Relaxed structures: P-4m2 AlGaAs2(100) [zincblende (110)] on I-42d CuInSe2(110)

2 cells of AlGaAs2(100) on 1 of CuInSe2(110), with [011] along [1-11]; the film is strained by +2.4% and +2.4% in the plane and −1.2% along its normal. The learned potential PET-MAD placed the film on the substrate, for up to three pairs of terminations. DFT then relaxed up to 6 Å on each side of the interface, with the rest of the substrate held and the rest of the film rigid, and the same atoms of each slab alone.

The strained slab of P-4m2 AlGaAs2(100) [zincblende (110)] alone (12 Al, 24 As and 12 Ga atoms), relaxed in r2SCAN+rVV10:
48
Lattice="7.1032 0 0 -2.3901 6.689 0 0 0 35.84" pbc="T T F"
As 5.878 0.947 6.867
As 1.131 4.292 6.867
Al -0.999 3.29 7.514
Al 1.357 6.635 7.514
Ga 6.95 0.195 8.962
As 2.195 1.043 9.025
Ga 2.203 3.539 8.962
As 4.551 4.387 9.025
Al 3.418 0.182 11.017
As 5.772 1.025 10.996
Al 5.775 3.526 11.017
As 1.025 4.37 10.996
Ga 6.961 0.187 12.986
As 2.214 1.034 12.985
Ga 2.214 3.532 12.986
As 4.57 4.379 12.985
Al 3.404 0.176 14.959
As 5.739 1.032 14.959
Al 5.761 3.52 14.959
As 0.993 4.376 14.959
Ga 6.961 0.187 16.933
As 2.214 1.034 16.932
Ga 2.214 3.532 16.933
As 4.57 4.379 16.932
Al 3.404 0.176 18.905
As 5.739 1.032 18.906
Al 5.761 3.52 18.905
As 0.993 4.376 18.906
Ga 6.961 0.187 20.88
As 2.214 1.034 20.879
Ga 2.214 3.532 20.88
As 4.57 4.379 20.879
Al 3.404 0.176 22.852
As 5.739 1.032 22.853
Al 5.761 3.52 22.852
As 0.993 4.376 22.853
Ga 6.964 0.172 24.808
As 2.221 1.012 24.84
Ga 2.217 3.517 24.808
As 4.577 4.357 24.84
As 5.731 1.039 26.788
As 0.985 4.384 26.788
Al 3.395 0.183 26.881
Al 5.752 3.527 26.881
Ga 2.547 3.278 28.29
Ga -2.199 6.622 28.29
As 2.318 0.939 28.968
As 4.675 4.283 28.968

The interface (12 Al, 24 As, 11 Cu, 12 Ga, 11 In and 22 Se atoms), relaxed in r2SCAN+rVV10:
92
Lattice="7.1032 0 0 -2.3901 6.689 0 0 0 57.6" pbc="T T F"
Se 2.552 0.927 6.51
Se 4.715 4.078 6.677
Cu 2.667 3.074 7.398
In -1.908 6.515 7.381
Cu 3.309 0.126 8.619
Se 1.193 4.343 8.722
In 5.916 3.265 8.824
Se 5.732 0.689 8.954
Se 2.285 0.762 10.723
In 2.359 3.377 10.846
Cu 4.705 6.684 10.83
Se 4.801 4.273 10.98
Se 5.988 0.937 12.771
In 3.552 0 12.895
Cu -1.195 3.345 12.895
Se 1.099 4.08 13.018
Se 4.65 4.08 14.817
In 0 0 14.94
Cu 2.357 3.345 14.94
Se 2.436 0.937 15.064
Se 1.241 4.282 16.862
Cu 3.552 0 16.986
In -1.195 3.345 16.986
Se 5.845 0.735 17.109
Se 2.294 0.735 18.908
Cu 0 0 19.032
In 2.357 3.345 19.032
Se 4.793 4.282 19.155
Se 5.988 0.937 20.954
In 3.552 0 21.077
Cu -1.195 3.345 21.077
Se 1.099 4.08 21.201
Se 4.648 4.082 22.997
In 0.009 0.006 23.112
Cu 2.361 3.329 23.109
Se 2.446 0.93 23.256
Se 1.249 4.293 25.016
In -1.17 3.328 25.133
Cu 3.547 0.012 25.207
Se 5.855 0.732 25.278
Se 2.322 0.753 27.14
In 2.24 3.359 27.245
Cu -0.011 0.141 27.285
Se 4.72 4.362 27.255
As 5.824 0.935 29.1
Ga 3.495 0.177 29.235
Ga 5.795 3.367 29.305
As 0.968 4.369 29.281
Al 6.931 0.169 31.136
As 2.182 0.999 31.159
Al 2.214 3.479 31.207
As 4.537 4.357 31.173
Ga 3.398 0.158 33.141
As 5.748 0.996 33.143
Ga 5.751 3.49 33.148
As 0.992 4.349 33.158
Al 6.953 0.15 35.121
As 2.186 1.007 35.121
Al 2.206 3.494 35.121
As 4.542 4.352 35.121
Ga 3.392 0.141 37.095
As 5.744 0.982 37.094
Ga 5.749 3.485 37.095
As 0.997 4.326 37.094
Al 6.953 0.15 39.068
As 2.186 1.007 39.068
Al 2.206 3.494 39.068
As 4.542 4.352 39.068
Ga 3.392 0.141 41.042
As 5.744 0.982 41.041
Ga 5.749 3.485 41.042
As 0.997 4.326 41.041
Al 6.953 0.15 43.015
As 2.186 1.007 43.015
Al 2.206 3.494 43.015
As 4.542 4.352 43.015
Ga 3.392 0.141 44.989
As 5.744 0.982 44.988
Ga 5.749 3.485 44.989
As 0.997 4.326 44.988
Al 6.955 0.132 46.954
As 2.2 0.979 46.972
Al 2.208 3.476 46.954
As 4.556 4.323 46.972
As 5.728 0.997 48.936
As 0.981 4.341 48.936
Ga 3.38 0.148 49.006
Ga 5.737 3.493 49.006
Al 2.532 3.256 50.46
Al -2.215 6.6 50.46
As 2.31 0.909 51.101
As 4.666 4.254 51.101

The strained slab of P-4m2 AlGaAs2(100) [zincblende (110)] alone (12 Al, 24 As and 12 Ga atoms), relaxed in r2SCAN+rVV10:
48
Lattice="7.1032 0 0 -2.3901 6.689 0 0 0 35.84" pbc="T T F"
As 5.856 0.922 6.875
As 1.108 4.267 6.875
Ga -1.015 3.26 7.552
Ga 1.342 6.605 7.552
Al 6.936 0.163 8.959
As 2.169 1.019 9.047
Al 2.189 3.507 8.959
As 4.526 4.363 9.047
Ga 3.405 0.149 11.03
As 5.761 0.992 10.996
Ga 5.762 3.493 11.03
As 1.014 4.336 10.996
Al 6.952 0.154 12.987
As 2.186 1.011 12.987
Al 2.206 3.498 12.987
As 4.542 4.356 12.987
Ga 3.392 0.145 14.961
As 5.743 0.986 14.96
Ga 5.748 3.49 14.961
As 0.997 4.33 14.96
Al 6.952 0.154 16.934
As 2.186 1.011 16.934
Al 2.206 3.498 16.934
As 4.542 4.356 16.934
Ga 3.392 0.145 18.908
As 5.743 0.986 18.907
Ga 5.748 3.49 18.908
As 0.997 4.33 18.907
Al 6.952 0.154 20.881
As 2.186 1.011 20.881
Al 2.206 3.498 20.881
As 4.542 4.356 20.881
Ga 3.392 0.145 22.855
As 5.743 0.986 22.854
Ga 5.748 3.49 22.855
As 0.997 4.33 22.854
Al 6.954 0.136 24.82
As 2.199 0.983 24.838
Al 2.208 3.481 24.82
As 4.556 4.328 24.838
As 5.728 1.001 26.802
As 0.981 4.346 26.802
Ga 3.38 0.152 26.872
Ga 5.737 3.497 26.872
Al 2.531 3.26 28.326
Al -2.215 6.604 28.326
As 2.309 0.914 28.967
As 4.666 4.258 28.967
